Relaxed structures: Fm-3m Rh(100) on I-42m Cu2CdGeTe4(001)

5 cells of Rh(100) on 1 of Cu2CdGeTe4(001), with [031] along [100]; the film is strained by +2.5% and +2.5% in the plane and −2.1% along its normal. The learned potential PET-MAD placed the film on the substrate, for up to three pairs of terminations. DFT then relaxed up to 6 Å on each side of the interface, with the rest of the substrate held and the rest of the film rigid, and the same atoms of each slab alone.

The interface (Cd4Cu8Ge4Rh35Te16), relaxed in r2SCAN+rVV10:
67
Lattice="6.1527 0 0 0 6.1527 0 0 0 48" pbc="T T F"
Cu 3.08 0.031 7.071
Te 4.927 1.585 7.111
Te 1.264 4.595 7.113
Cd 3.074 3.067 8.686
Ge 6.15 6.15 8.802
Te 1.471 1.457 10.412
Te 4.674 4.692 10.41
Cu 3.076 0 11.744
Cu 0 3.076 11.744
Te 4.527 1.626 13.085
Te 1.626 4.527 13.085
Cd 0 0 14.729
Ge 3.076 3.076 14.729
Te 1.626 1.626 16.373
Te 4.527 4.527 16.373
Cu 3.076 0 17.713
Cu 0 3.076 17.713
Te 4.702 1.45 19.054
Te 1.45 4.702 19.054
Ge 0 0 20.698
Cd 3.076 3.076 20.698
Te 1.45 1.45 22.342
Te 4.702 4.702 22.342
Cu 3.076 0 23.682
Cu 0 3.076 23.682
Te 1.522 4.666 24.933
Te 4.517 1.584 25.087
Ge 2.866 3.124 26.537
Te 5.155 4.239 27.703
Cd 5.184 1.133 27.823
Cu 1.287 2.574 28.228
Te 2.273 6.143 28.234
Rh 4.286 5.526 29.839
Rh 5.51 3.034 29.942
Rh 0.575 0.628 30.022
Rh 3.07 1.855 29.965
Rh 1.81 4.308 30.021
Rh 2.469 0.007 31.804
Rh 4.887 1.225 31.808
Rh 1.206 2.465 31.804
Rh 3.666 3.682 31.792
Rh 6.105 4.915 31.795
Rh 0.578 0.606 33.634
Rh 3.044 1.848 33.647
Rh 5.511 3.077 33.633
Rh 1.828 4.314 33.623
Rh 4.283 5.534 33.642
Rh 2.434 0 35.487
Rh 4.895 1.231 35.487
Rh 1.203 2.461 35.487
Rh 3.664 3.692 35.487
Rh 6.125 4.922 35.487
Rh 0.588 0.617 37.341
Rh 3.049 1.847 37.341
Rh 5.51 3.078 37.341
Rh 1.818 4.308 37.341
Rh 4.279 5.539 37.341
Rh 2.433 0 39.196
Rh 4.894 1.23 39.196
Rh 1.203 2.461 39.196
Rh 3.664 3.691 39.196
Rh 6.125 4.922 39.196
Rh 0.591 0.615 40.938
Rh 3.052 1.846 40.938
Rh 5.513 3.076 40.938
Rh 1.821 4.307 40.938
Rh 4.283 5.537 40.938

The strained slab of Fm-3m Rh(100) alone (Rh35), relaxed in r2SCAN+rVV10:
35
Lattice="6.1527 0 0 0 6.1527 0 0 0 24" pbc="T T F"
Rh 0.586 0.619 6.531
Rh 3.047 1.849 6.531
Rh 5.508 3.08 6.531
Rh 1.816 4.31 6.531
Rh 4.277 5.541 6.531
Rh 2.431 0.003 8.288
Rh 4.892 1.234 8.288
Rh 1.201 2.464 8.288
Rh 3.662 3.695 8.288
Rh 6.123 4.925 8.288
Rh 0.585 0.619 10.141
Rh 3.046 1.849 10.141
Rh 5.507 3.08 10.141
Rh 1.816 4.31 10.142
Rh 4.277 5.541 10.141
Rh 2.431 0.003 11.999
Rh 4.892 1.234 11.999
Rh 1.2 2.464 11.999
Rh 3.662 3.695 11.999
Rh 6.123 4.925 11.999
Rh 0.585 0.62 13.852
Rh 3.046 1.85 13.852
Rh 5.507 3.081 13.852
Rh 1.815 4.311 13.852
Rh 4.277 5.542 13.852
Rh 2.43 0.003 15.708
Rh 4.891 1.233 15.708
Rh 1.2 2.464 15.708
Rh 3.661 3.694 15.708
Rh 6.122 4.925 15.708
Rh 0.588 0.618 17.45
Rh 3.049 1.849 17.45
Rh 5.51 3.079 17.45
Rh 1.819 4.31 17.45
Rh 4.28 5.54 17.45
